Relaxed point defects in NbO2 (I41/a)

Each is one defect in a periodic cell, named by the atoms that it adds and removes. Nearby atoms may have rearranged, and its site needn't be the most stable one. Unless it was free, the lattice is the bulk crystal's, which may come from another functional.

One interstitial Nb atom (Nb33O64, charge +1), loosely relaxed in r2SCAN:
97
Lattice="-6.864 -6.864 -2.9951 -6.864 6.864 -2.9951 0 0 -11.9804" pbc="T T T"
Nb -12.018 -1.481 -16.625
O -11.989 0.45 -16.511
O -7.014 -5.068 -14.965
O -10.678 -1.796 -15.023
O -10.116 1.745 -15.019
O -7.048 1.669 -14.9
O -6.698 5.238 -14.88
Nb -8.736 -1.688 -14.803
Nb -5.13 -1.833 -13.686
Nb -8.599 1.898 -13.628
O -11.929 0.15 -13.491
O -5.124 0.248 -13.549
O -5.192 3.25 -13.529
O -8.522 3.81 -13.458
O -8.582 -3.226 -13.418
O -8.68 -0.128 -13.433
O -5.143 -3.776 -13.279
Nb -5.262 1.735 -12.283
Nb -8.436 -1.667 -12.162
Nb -1.842 -1.705 -12.164
Nb -11.837 1.665 -12.076
O -7.199 -5.148 -12.006
O -10.521 -1.812 -11.985
O -3.762 -1.752 -11.977
O -6.51 -1.678 -11.999
O -7.199 1.695 -11.954
O -3.259 1.828 -11.954
O -6.494 5.159 -12.01
O -9.9 1.775 -11.913
Nb -5.285 -5.183 -11.762
Nb -8.478 5.187 -11.822
O -5.035 0.309 -10.767
O -8.582 -3.053 -10.627
Nb -1.709 1.609 -10.644
O -5.187 -3.671 -10.465
O -1.736 -0.326 -10.476
O -11.91 0.191 -10.528
O -8.68 -0.445 -10.429
O -5.285 2.892 -10.442
O -8.428 3.658 -10.389
Nb -5.168 4.984 -10.372
Nb -8.54 -4.982 -10.274
Nb -5.16 -1.633 -10.321
Nb -8.546 1.521 -10.336
O -3.545 -1.821 -9.111
O -6.978 1.176 -8.952
Nb -4.881 1.171 -9.006
O -10.078 1.683 -8.963
O -3.05 1.691 -8.96
Nb -6.808 3.333 -8.981
O -6.703 5.469 -8.999
O -6.985 -5.165 -8.89
O -10.696 -1.855 -8.948
Nb -8.736 -1.945 -8.926
O -6.741 -1.814 -8.947
Nb -8.595 -5.13 -7.651
Nb -5.126 -1.654 -7.702
Nb -5.166 4.987 -7.651
O -8.705 -0.344 -7.574
O -1.73 -0.091 -7.577
Nb -8.554 1.703 -7.609
O -5.282 2.899 -7.564
O -8.404 3.795 -7.596
O -5.09 -3.712 -7.528
O -12.019 0.445 -7.492
Nb -12.082 -1.5 -7.369
O -5.026 0.274 -7.251
O -8.611 -3.181 -7.238
Nb -5.259 -5.209 -6.258
Nb -1.978 -1.529 -6.133
O -3.3 1.835 -6.051
O -6.498 5.23 -6.074
O -7.179 -5.155 -5.978
O -10.548 -1.669 -6.034
O -6.53 -1.682 -6.043
Nb -8.449 -1.621 -6.038
O -7.217 1.611 -6.016
O -9.954 1.801 -6
O -3.838 -1.759 -5.942
Nb -8.47 5.232 -5.857
Nb -5.264 1.711 -5.747
O -5.164 -3.805 -4.736
O -8.483 3.633 -4.61
O -8.59 -3.02 -4.525
O -8.651 -0.304 -4.499
O -1.806 -0.237 -4.483
O -5.302 3.286 -4.484
O -5.165 0.21 -4.44
Nb -8.567 -4.976 -4.334
Nb -5.19 -1.858 -4.297
Nb -8.562 1.678 -4.305
O -3.549 -1.774 -3.115
Nb -4.991 1.767 -3.093
Nb -5.008 -4.772 -3.013
O -6.762 -1.7 -3.015
O -3.089 1.758 -2.935
O -1.714 -0.12 -1.53

One interstitial Nb atom (Nb33O64, charge +3), loosely relaxed in r2SCAN:
97
Lattice="-6.864 -6.864 -2.9951 -6.864 6.864 -2.9951 0 0 -11.9804" pbc="T T T"
O -12.093 0.142 -16.381
O -10.567 -1.651 -15.19
O -7.131 -5.183 -14.991
O -6.969 1.844 -14.983
O -10.028 1.685 -14.901
Nb -8.598 -1.668 -14.781
Nb -8.499 1.835 -13.652
Nb -5.171 5.01 -13.678
O -5.052 -3.627 -13.588
O -8.515 -3.316 -13.606
Nb -5.021 -1.574 -13.491
Nb -11.47 -1.494 -13.463
O -11.951 0.351 -13.46
O -5.095 0.365 -13.541
O -8.386 -0.111 -13.353
O -5.11 3.066 -13.416
O -8.592 3.802 -13.441
Nb -5.13 -5.13 -12.162
Nb -8.557 -1.759 -12.161
Nb -1.878 -1.721 -12.17
O -10.008 1.683 -12.191
O -6.504 -1.782 -12.041
O -7.074 -5.141 -11.869
O -3.168 1.647 -11.935
O -7.331 1.877 -11.867
O -6.403 5.008 -11.856
Nb -8.497 5.159 -11.873
O -3.829 -1.665 -11.831
Nb -11.961 1.735 -11.78
Nb -5.246 1.73 -11.826
O -10.576 -1.714 -11.732
Nb -8.612 -5.032 -10.627
O -12.209 0.097 -10.572
O -5.136 -3.787 -10.495
O -1.621 -0.357 -10.539
O -8.665 -0.35 -10.529
O -5.258 0.209 -10.523
O -4.748 3.258 -10.472
Nb -6.892 3.441 -10.475
O -9.045 3.601 -10.53
O -8.621 -3.114 -10.435
Nb -9.124 1.489 -10.448
Nb -5.203 -1.867 -10.31
Nb -1.709 1.581 -10.33
Nb -11.965 1.684 -9.179
O -6.745 -1.685 -9.062
Nb -5.283 1.705 -9.117
O -7.393 1.867 -9.063
O -6.433 4.969 -9.06
O -7.181 -5.109 -9.028
O -10.684 -1.676 -9.033
O -3.665 -1.565 -9.004
O -3.245 1.609 -8.956
Nb -8.699 -1.712 -8.816
O -10.021 1.69 -8.715
Nb -5.193 -1.588 -7.648
O -12.065 0.306 -7.56
Nb -8.305 -5.289 -7.457
O -8.608 -3.256 -7.512
O -8.518 -0.149 -7.548
O -5.302 0.371 -7.466
O -5.177 3.039 -7.519
O -8.542 3.771 -7.515
O -5.248 -3.555 -7.4
O -1.683 -0.215 -7.401
Nb -12.043 -1.62 -7.325
Nb -5.302 5.014 -7.343
Nb -8.509 1.843 -7.228
Nb -8.501 -1.704 -6.149
Nb -1.804 -1.74 -6.117
O -6.542 -1.659 -5.959
O -3.816 -1.662 -5.997
O -10.006 1.638 -5.99
O -7.193 -5.129 -5.893
O -10.488 -1.709 -5.943
Nb -12.011 1.632 -5.855
Nb -4.956 1.68 -5.863
O -3.02 1.662 -5.936
O -7.058 1.756 -5.922
O -6.632 5.069 -5.918
O -5.047 3.251 -4.637
O -8.694 3.565 -4.562
O -5.172 -3.813 -4.467
O -8.529 -3.077 -4.507
Nb -5.221 -1.886 -4.47
O -8.535 -0.336 -4.53
O -1.646 -0.34 -4.518
O -5.128 0.237 -4.445
Nb -8.518 1.583 -4.367
Nb -8.623 -5.002 -4.271
O -3.723 -1.684 -3.214
Nb -4.957 1.783 -3.147
O -6.561 -1.665 -2.973
O -2.979 1.764 -2.993
O -6.728 5.061 -2.996
Nb -1.816 -1.704 -2.796
O -1.718 -0.134 -1.542

One interstitial Nb atom (Nb33O64, charge +5), loosely relaxed in r2SCAN:
97
Lattice="-6.864 -6.864 -2.9951 -6.864 6.864 -2.9951 0 0 -11.9804" pbc="T T T"
O -12.124 0.115 -16.357
O -10.523 -1.628 -15.215
O -10.125 1.707 -14.944
O -7.06 1.853 -14.926
Nb -8.571 -1.647 -14.796
Nb -5.148 5.034 -13.693
O -8.445 -3.304 -13.588
Nb -8.602 1.855 -13.645
Nb -8.424 -5.291 -13.466
O -5.197 -3.592 -13.532
Nb -11.438 -1.462 -13.49
O -5.187 0.373 -13.473
Nb -5.384 -1.581 -13.442
O -11.926 0.378 -13.445
O -5.085 3.075 -13.409
O -8.62 3.812 -13.409
O -8.436 -0.076 -13.346
Nb -5.302 -5.131 -12.152
Nb -8.613 -1.748 -12.188
Nb -1.864 -1.763 -12.119
O -3.831 -1.721 -12.047
O -10.015 1.677 -11.994
O -6.537 -1.717 -11.903
O -3.128 1.618 -11.903
O -6.318 5.004 -11.855
O -7.251 -5.188 -11.813
Nb -5.171 1.747 -11.818
O -7.268 1.882 -11.847
Nb -8.409 5.149 -11.849
O -10.569 -1.624 -11.737
O -1.571 -0.392 -10.554
O -5.114 -3.76 -10.519
O -8.638 -3.105 -10.541
O -8.535 -0.41 -10.466
O -12.079 0.193 -10.523
O -5.165 0.21 -10.517
Nb -8.848 1.448 -10.457
O -8.936 3.646 -10.479
O -4.656 3.284 -10.447
Nb -6.805 3.47 -10.434
Nb -8.674 -5.02 -10.327
Nb -5.091 -1.832 -10.308
O -7.084 -5.108 -9.119
O -6.633 -1.804 -9.054
Nb -5.085 1.717 -9.079
O -7.301 1.847 -9.06
Nb -8.46 5.151 -9.107
O -10.584 -1.742 -9.002
O -3.601 -1.611 -8.992
O -3.071 1.608 -9.023
O -6.353 5.035 -9.031
O -10.038 1.636 -8.943
Nb -5.173 -5.082 -8.812
Nb -8.596 -1.798 -8.827
Nb -5.123 -1.587 -7.626
O -8.515 -0.187 -7.599
O -1.694 -0.23 -7.503
O -11.999 0.318 -7.547
O -5.246 0.345 -7.455
O -5.172 3.081 -7.507
O -8.632 3.76 -7.544
O -8.53 -3.272 -7.366
Nb -12.035 -1.598 -7.375
O -5.107 -3.589 -7.342
Nb -8.691 1.817 -7.318
Nb -5.212 5.034 -7.269
Nb -5.349 -5.162 -6.099
Nb -8.499 -1.68 -6.131
O -10.49 -1.704 -5.975
O -3.677 -1.616 -5.989
O -10.067 1.64 -5.98
O -3.287 1.617 -5.971
O -7.224 1.75 -6.039
O -6.663 5.107 -5.958
O -7.248 -5.158 -5.928
O -6.52 -1.708 -5.944
Nb -5.251 1.683 -5.799
Nb -5.054 -1.862 -4.647
Nb -1.699 1.595 -4.644
O -5.102 3.25 -4.578
O -8.668 3.603 -4.634
O -8.557 -3.056 -4.492
O -8.5 -0.299 -4.544
O -1.602 -0.343 -4.462
Nb -8.708 -4.977 -4.39
O -5.125 -3.788 -4.439
O -5.199 0.192 -4.411
Nb -8.595 1.618 -4.322
O -7.166 -5.228 -3.21
O -6.497 -1.686 -3.072
Nb -5.06 1.748 -3.12
O -3.836 -1.685 -3.001
O -3.082 1.7 -3.014
O -6.703 5.021 -3.018
Nb -1.867 -1.696 -2.854
Nb -5.253 -5.207 -2.807
O -1.783 -0.222 -1.511

One interstitial Nb atom (Nb33O64, charge -1), loosely relaxed in r2SCAN:
97
Lattice="-6.864 -6.864 -2.9951 -6.864 6.864 -2.9951 0 0 -11.9804" pbc="T T T"
Nb -11.797 -1.397 -16.605
O -12.119 0.459 -16.488
Nb -8.636 -2.08 -14.969
O -10.543 -1.613 -14.959
O -10.224 1.497 -15.049
O -7.204 1.884 -14.953
O -6.98 -4.962 -14.895
Nb -8.617 -5.016 -13.668
Nb -5.089 -1.859 -13.668
O -5.257 0.159 -13.564
Nb -8.798 1.397 -13.573
O -8.471 -0.473 -13.472
O -12.103 0.179 -13.465
O -4.737 3.336 -13.536
O -9.044 3.526 -13.494
Nb -6.894 3.477 -13.514
O -5.093 -3.819 -13.242
O -8.586 -3.064 -13.234
Nb -5.235 1.684 -12.252
Nb -8.557 5.136 -12.188
O -7.333 1.92 -12.053
O -6.447 4.993 -12.053
O -7.269 -5.154 -11.98
O -6.493 -1.738 -12.021
O -10.382 -1.646 -11.999
O -3.801 -1.626 -12.011
O -10.061 1.546 -11.957
O -3.283 1.588 -11.988
Nb -1.791 -1.728 -11.843
Nb -5.367 -5.139 -11.7
Nb -8.426 -1.717 -11.671
O -5.095 3.065 -10.718
O -8.739 3.804 -10.666
O -12.129 0.115 -10.551
O -5.135 -3.652 -10.451
O -1.653 -0.174 -10.487
O -5.245 0.427 -10.495
O -8.603 -3.222 -10.433
Nb -5.079 -1.504 -10.439
O -8.488 -0.172 -10.433
Nb -8.683 1.863 -10.274
Nb -5.088 5.006 -10.277
O -7.13 -5.199 -9.183
O -6.617 -1.7 -9.223
O -6.738 4.94 -9.071
O -10.577 -1.67 -9.041
O -3.757 -1.572 -8.958
O -3.136 1.726 -8.975
O -7.036 1.918 -9.003
Nb -5.074 2.041 -8.996
Nb -5.167 -5.163 -8.881
Nb -8.591 -1.701 -8.868
O -10.226 1.673 -8.933
Nb -8.705 4.841 -8.913
Nb -8.623 1.884 -7.674
Nb -5.107 4.968 -7.684
Nb -5.287 -1.515 -7.55
O -5.251 -3.589 -7.539
O -8.509 -3.294 -7.522
O -1.72 -0.409 -7.471
O -8.506 -0.111 -7.535
O -5.234 0.426 -7.494
Nb -11.89 -1.523 -7.402
O -12.047 0.412 -7.448
Nb -1.844 1.496 -7.351
O -5.079 3.012 -7.242
O -8.544 3.823 -7.204
Nb -5.318 -5.188 -6.263
Nb -8.339 -1.696 -6.268
O -3.789 -1.738 -6.058
O -10.344 -1.473 -6.024
O -7.23 1.719 -5.959
O -6.451 5.135 -5.993
O -7.245 -5.204 -5.9
O -6.431 -1.628 -5.855
O -3.248 1.569 -5.92
O -9.97 1.752 -5.948
Nb -5.325 1.69 -5.676
Nb -8.387 5.192 -5.652
O -5.181 -3.784 -4.741
O -8.596 -3.053 -4.74
O -8.473 -0.401 -4.453
O -1.609 -0.436 -4.513
Nb -1.664 1.517 -4.543
O -5.032 3.244 -4.461
O -5.129 0.184 -4.391
Nb -8.661 1.494 -4.355
O -8.582 3.668 -4.422
Nb -8.577 -4.996 -4.265
Nb -5.052 -1.849 -4.262
Nb -5.04 -4.792 -3.033
O -6.687 -1.904 -3.013
O -3.467 -1.626 -2.988
O -3.023 1.614 -2.983
O -6.53 5.021 -3.029
Nb -5.018 1.733 -2.928
O -1.583 -0.188 -1.354

One interstitial Nb atom (Nb33O64, charge +2, atomic moments summing to 0.9 μB), loosely relaxed in r2SCAN:
97
Lattice="-6.864 -6.864 -2.9951 -6.864 6.864 -2.9951 0 0 -11.9804" pbc="T T T"
Nb -12.012 -1.484 -16.622
O -11.988 0.447 -16.512
O -7.018 -5.06 -14.963
O -10.674 -1.8 -15.02
O -10.112 1.727 -15.015
O -7.049 1.656 -14.9
O -6.695 5.237 -14.87
Nb -8.729 -1.708 -14.806
Nb -5.129 -1.833 -13.683
O -5.123 0.25 -13.55
Nb -8.597 1.873 -13.625
O -11.932 0.15 -13.488
O -5.19 3.247 -13.53
O -8.524 3.796 -13.468
O -8.584 -3.234 -13.411
O -8.676 -0.155 -13.432
O -5.134 -3.778 -13.279
Nb -5.261 1.735 -12.283
Nb -8.434 -1.685 -12.152
Nb -1.84 -1.706 -12.157
Nb -11.835 1.666 -12.073
O -7.198 -5.151 -12.007
O -10.518 -1.813 -11.977
O -3.761 -1.752 -11.973
O -6.513 -1.684 -11.995
O -7.202 1.709 -11.954
O -6.491 5.142 -12.01
O -9.9 1.784 -11.914
O -3.26 1.827 -11.947
Nb -8.475 5.163 -11.86
Nb -5.285 -5.184 -11.764
O -5.045 0.309 -10.766
O -8.571 -3.087 -10.6
Nb -1.709 1.604 -10.642
O -5.189 -3.674 -10.464
O -1.727 -0.337 -10.475
O -11.913 0.195 -10.527
O -8.672 -0.423 -10.439
O -5.289 2.894 -10.436
O -8.45 3.699 -10.373
Nb -5.161 4.983 -10.372
Nb -8.544 -5.039 -10.283
Nb -5.162 -1.635 -10.32
Nb -8.542 1.567 -10.337
O -3.546 -1.816 -9.106
Nb -8.742 -1.882 -8.983
Nb -4.888 1.175 -9.009
O -10.073 1.665 -8.961
O -3.053 1.682 -8.96
Nb -6.823 3.336 -8.979
O -6.7 5.477 -8.998
O -6.998 -5.146 -8.889
O -10.7 -1.828 -8.947
O -6.742 -1.793 -8.937
O -6.988 1.181 -8.945
Nb -5.129 -1.653 -7.701
O -1.712 -0.117 -7.65
Nb -8.559 1.713 -7.609
O -5.288 2.909 -7.567
O -8.415 3.807 -7.596
Nb -5.165 4.993 -7.648
O -5.082 -3.71 -7.526
O -8.692 -0.363 -7.53
O -12.032 0.448 -7.492
Nb -12.09 -1.499 -7.369
O -8.618 -3.137 -7.335
O -5.017 0.281 -7.251
Nb -5.263 -5.203 -6.255
Nb -1.969 -1.473 -6.105
O -6.5 5.227 -6.077
O -7.188 -5.137 -5.988
O -10.552 -1.676 -6.045
O -6.534 -1.696 -6.048
Nb -8.451 -1.631 -5.999
O -7.221 1.615 -6.015
O -9.952 1.796 -5.997
O -3.291 1.864 -6.043
O -3.821 -1.738 -5.943
Nb -5.273 1.716 -5.751
Nb -8.468 5.213 -5.839
O -5.149 -3.804 -4.736
Nb -1.735 1.719 -4.645
O -8.483 3.622 -4.592
O -8.597 -3.038 -4.543
O -8.644 -0.317 -4.505
O -5.308 3.289 -4.487
O -1.8 -0.24 -4.436
O -5.162 0.213 -4.447
Nb -8.571 -5.004 -4.328
Nb -5.185 -1.855 -4.299
Nb -8.562 1.679 -4.304
O -3.548 -1.78 -3.111
Nb -4.993 1.771 -3.096
Nb -5.007 -4.777 -3.013
O -6.761 -1.713 -3.022
O -3.085 1.776 -2.946
O -1.717 -0.125 -1.537

One interstitial O atom (Nb32O65, charge +2), loosely relaxed in r2SCAN:
97
Lattice="-6.864 -6.864 -2.9951 -6.864 6.864 -2.9951 0 0 -11.9804" pbc="T T T"
O -12.067 0.421 -16.546
O -10.104 1.687 -14.958
O -10.648 -1.517 -14.948
O -6.96 1.741 -14.92
O -7.274 -5.234 -14.809
Nb -8.699 -1.635 -14.847
Nb -8.532 1.864 -13.67
Nb -5.137 -1.731 -13.62
Nb -5.123 4.984 -13.572
O -8.636 -3.239 -13.532
O -5.06 0.236 -13.468
O -5.052 3.097 -13.461
O -5.159 -3.818 -13.352
O -8.537 -0.154 -13.355
O -11.991 0.371 -13.399
O -8.52 3.801 -13.429
Nb -12.03 -1.67 -13.273
O -2.982 1.741 -12.199
Nb -8.449 -1.739 -12.134
Nb -1.832 -1.703 -12.125
O -7.065 1.729 -12.079
Nb -5.364 -5.345 -11.976
O -7.298 -5.15 -11.998
O -6.496 -1.843 -12.027
O -3.772 -1.831 -12.007
O -6.475 5.308 -12
O -10.494 -1.69 -11.907
O -9.869 1.773 -11.923
Nb -4.979 1.65 -11.817
Nb -11.825 1.773 -11.776
Nb -8.436 5.158 -11.816
O -5.129 -3.872 -10.551
O -5.183 0.054 -10.555
Nb -8.266 1.557 -10.568
O -5.137 3.29 -10.586
O -8.615 -3.065 -10.514
O -8.47 -0.374 -10.493
O -1.812 -0.327 -10.487
O -8.516 3.622 -10.454
O -11.924 0.248 -10.438
Nb -2.083 1.587 -10.444
Nb -5.144 -1.903 -10.32
Nb -8.593 -4.99 -10.245
O -9.83 1.553 -9.156
Nb -5.115 1.678 -9.197
O -7.009 -5.098 -8.952
O -6.685 -1.839 -9.017
O -3.594 -1.76 -9.032
O -10.65 -1.706 -8.977
Nb -11.942 1.71 -9.046
O -7.222 1.742 -8.948
O -6.671 5.301 -8.869
Nb -8.704 -1.712 -8.816
O -3.16 1.754 -8.785
Nb -5.137 -1.607 -7.651
O -1.717 -0.14 -7.56
Nb -5.15 4.962 -7.575
O -8.582 -0.131 -7.517
O -5.193 0.318 -7.515
O -5.227 3.056 -7.49
O -8.436 3.831 -7.511
O -8.587 -3.233 -7.387
O -11.996 0.377 -7.408
Nb -8.912 1.961 -7.439
O -5.13 -3.617 -7.296
Nb -11.991 -1.66 -7.283
O -7.154 -5.396 -6.161
Nb -1.813 -1.66 -6.16
Nb -8.452 -1.637 -6.155
O -7.299 1.725 -6.074
O -6.497 -1.694 -5.961
O -3.771 -1.706 -5.966
O -3.316 1.723 -6.023
O -10.471 -1.605 -5.893
O -6.488 5.237 -5.944
O -9.98 1.582 -5.821
Nb -5.341 1.625 -5.812
Nb -8.441 5.221 -5.84
Nb -1.746 1.588 -4.652
O -8.555 3.645 -4.581
Nb -8.197 -4.895 -4.545
O -6.25 -3.917 -4.543
O -4.019 -3.937 -4.525
O -8.679 -3.003 -4.459
Nb -5.137 -2.113 -4.451
O -8.495 -0.315 -4.51
O -1.83 -0.343 -4.47
O -5.135 0.064 -4.465
O -5.137 3.215 -4.524
Nb -8.547 1.621 -4.289
Nb -4.938 1.618 -3.149
Nb -5.177 -4.906 -3.039
O -3.662 -1.684 -2.994
O -6.615 -1.625 -2.983
O -2.98 1.749 -2.909
O -6.657 5.156 -2.914
O -1.663 -0.15 -1.467

One interstitial O atom (Nb32O65, charge +4), loosely relaxed in r2SCAN:
97
Lattice="-6.864 -6.864 -2.9951 -6.864 6.864 -2.9951 0 0 -11.9804" pbc="T T T"
O -12.038 0.169 -16.5
O -7.164 1.742 -15.08
O -10.711 -1.758 -15.024
O -9.914 1.678 -14.96
Nb -8.738 -1.708 -14.782
Nb -5.217 -1.652 -13.686
O -4.681 3.154 -13.714
O -9.025 3.728 -13.717
O -8.54 -0.12 -13.512
O -5.122 -3.618 -13.35
O -8.554 -3.243 -13.385
O -5.28 0.3 -13.393
O -11.766 0.383 -13.382
Nb -5.415 4.953 -13.352
Nb -11.92 -1.524 -13.298
Nb -8.303 1.924 -13.344
O -6.854 3.448 -12.836
Nb -5.347 1.899 -12.168
Nb -8.374 4.971 -12.161
Nb -5.219 -5.179 -12.074
Nb -8.465 -1.675 -12.131
O -3.788 -1.509 -12.065
O -7.134 -5.201 -11.979
Nb -1.868 -1.613 -11.972
O -3.306 1.693 -11.978
O -9.862 1.819 -11.992
O -6.525 -1.672 -11.941
O -10.466 -1.832 -11.812
Nb -11.838 1.793 -11.778
O -7.234 1.369 -11.714
O -6.489 5.534 -11.732
Nb -1.723 1.66 -10.694
O -5.062 -3.728 -10.507
O -8.524 -3.132 -10.514
O -11.95 0.188 -10.457
O -5.144 0.37 -10.497
O -5.157 3.163 -10.455
O -8.562 3.714 -10.463
Nb -8.528 -5.068 -10.377
Nb -5.111 -1.798 -10.396
O -8.754 -0.398 -10.353
O -1.627 -0.288 -10.383
Nb -8.666 1.505 -10.283
O -6.952 -5.168 -9.1
O -6.681 -1.691 -9.082
Nb -4.994 1.707 -9.148
O -3.57 -1.658 -9
O -7.117 1.746 -8.951
O -3.076 1.698 -8.965
O -6.601 5.097 -8.968
O -10.653 -1.85 -8.93
Nb -8.646 -1.864 -8.817
O -10.13 1.807 -8.809
Nb -5.13 -1.588 -7.705
Nb -8.571 1.758 -7.579
Nb -5.16 5.066 -7.588
O -1.703 -0.355 -7.524
O -8.666 -0.258 -7.513
O -11.99 0.358 -7.481
O -5.201 0.4 -7.53
O -5.177 3.028 -7.51
O -8.562 3.818 -7.527
O -5.188 -3.532 -7.373
Nb -11.942 -1.548 -7.402
O -8.633 -3.324 -7.294
Nb -1.864 -1.695 -6.162
Nb -5.283 -5.113 -6.132
Nb -8.488 -1.746 -6.056
O -7.219 -5.193 -5.972
O -10.691 -1.66 -5.975
O -6.585 -1.666 -6.026
O -3.777 -1.661 -5.989
O -7.245 1.733 -5.967
O -3.218 1.65 -6.038
O -9.953 1.791 -5.955
O -6.487 5.119 -5.956
Nb -5.236 1.758 -5.904
Nb -8.487 5.09 -5.938
Nb -11.951 1.738 -5.803
Nb -1.646 1.599 -4.696
O -1.616 -0.409 -4.55
O -5.235 0.27 -4.631
O -5.18 -3.74 -4.498
O -8.683 -3.118 -4.516
O -8.672 -0.341 -4.504
O -5.152 3.104 -4.502
O -8.593 3.756 -4.504
Nb -8.63 -5.078 -4.377
Nb -5.19 -1.814 -4.373
Nb -8.647 1.586 -4.397
O -7.054 -5.108 -3.098
O -6.763 -1.743 -3.107
O -3.092 1.474 -3.104
O -6.564 5.13 -3.086
O -3.636 -1.687 -3.03
Nb -4.998 1.626 -2.981
O -1.675 -0.282 -1.635

One interstitial O atom (Nb32O65, charge -2), loosely relaxed in r2SCAN:
97
Lattice="-6.864 -6.864 -2.9951 -6.864 6.864 -2.9951 0 0 -11.9804" pbc="T T T"
O -11.989 0.161 -16.483
O -7.032 -5.136 -15.034
O -10.726 -1.741 -14.954
O -6.962 1.801 -14.959
Nb -8.788 -1.711 -14.79
O -10.044 1.775 -14.832
Nb -5.203 -1.544 -13.684
O -4.705 3.004 -13.588
O -9.053 3.869 -13.599
O -8.649 -0.146 -13.486
O -5.206 0.393 -13.517
Nb -8.418 1.979 -13.525
O -5.136 -3.588 -13.43
O -8.566 -3.27 -13.434
O -11.817 0.434 -13.417
Nb -5.396 4.866 -13.448
Nb -11.998 -1.472 -13.254
O -6.886 3.479 -12.737
Nb -1.902 -1.71 -12.184
Nb -5.202 -5.148 -12.136
Nb -8.451 -1.709 -12.137
O -3.82 -1.57 -12.085
O -7.152 -5.154 -11.973
O -6.523 -1.702 -11.97
O -10.487 -1.791 -11.891
O -3.276 1.634 -11.931
O -9.869 1.807 -11.935
Nb -5.409 1.862 -11.934
Nb -8.346 4.967 -11.929
O -7.292 1.283 -11.84
Nb -11.81 1.791 -11.793
O -6.444 5.62 -11.838
O -5.184 0.239 -10.624
Nb -1.698 1.539 -10.644
O -5.113 -3.72 -10.508
O -8.577 -3.133 -10.498
O -1.634 -0.41 -10.524
O -11.968 0.191 -10.482
O -5.217 3.331 -10.529
Nb -8.535 -5.089 -10.36
O -8.737 -0.428 -10.413
O -8.52 3.572 -10.445
Nb -5.122 -1.783 -10.327
Nb -8.608 1.483 -10.262
Nb -5.011 1.73 -9.245
O -6.957 -5.152 -9.093
O -10.69 -1.747 -9.04
O -6.709 -1.696 -9.044
O -3.597 -1.654 -8.956
O -3.093 1.722 -9.012
O -6.711 5.184 -8.954
O -10.121 1.727 -8.858
O -7.042 1.717 -8.932
Nb -8.73 -1.795 -8.768
Nb -5.185 -1.552 -7.664
O -1.695 -0.231 -7.718
Nb -8.565 1.852 -7.576
O -8.594 3.812 -7.551
Nb -5.182 4.998 -7.625
O -8.602 -0.173 -7.482
O -11.983 0.318 -7.475
O -5.141 0.383 -7.517
O -5.158 3.06 -7.523
O -5.16 -3.558 -7.385
O -8.593 -3.346 -7.381
Nb -11.816 -1.589 -7.324
Nb -1.892 -1.659 -6.229
Nb -5.283 -5.146 -6.149
Nb -8.606 -1.732 -6.136
O -7.205 -5.194 -5.955
O -6.612 -1.699 -5.994
O -3.797 -1.694 -5.994
O -9.931 1.722 -5.963
O -3.223 1.688 -6.032
O -7.216 1.724 -5.946
Nb -5.267 1.714 -5.883
Nb -8.426 5.132 -5.889
O -6.48 5.165 -5.932
Nb -11.861 1.711 -5.803
O -10.611 -1.736 -5.69
Nb -1.637 1.555 -4.706
O -5.173 0.163 -4.605
O -8.587 3.603 -4.564
O -5.147 -3.791 -4.515
O -8.628 -3.112 -4.5
O -1.694 -0.389 -4.514
O -8.612 -0.325 -4.478
O -5.109 3.248 -4.544
Nb -5.219 -1.864 -4.366
Nb -8.61 -5.029 -4.311
Nb -8.563 1.578 -4.232
Nb -4.907 1.678 -3.211
O -6.762 -1.742 -3.068
O -3.003 1.556 -3.051
O -6.621 5.093 -3.053
O -3.646 -1.695 -3.041
O -1.681 -0.197 -1.588
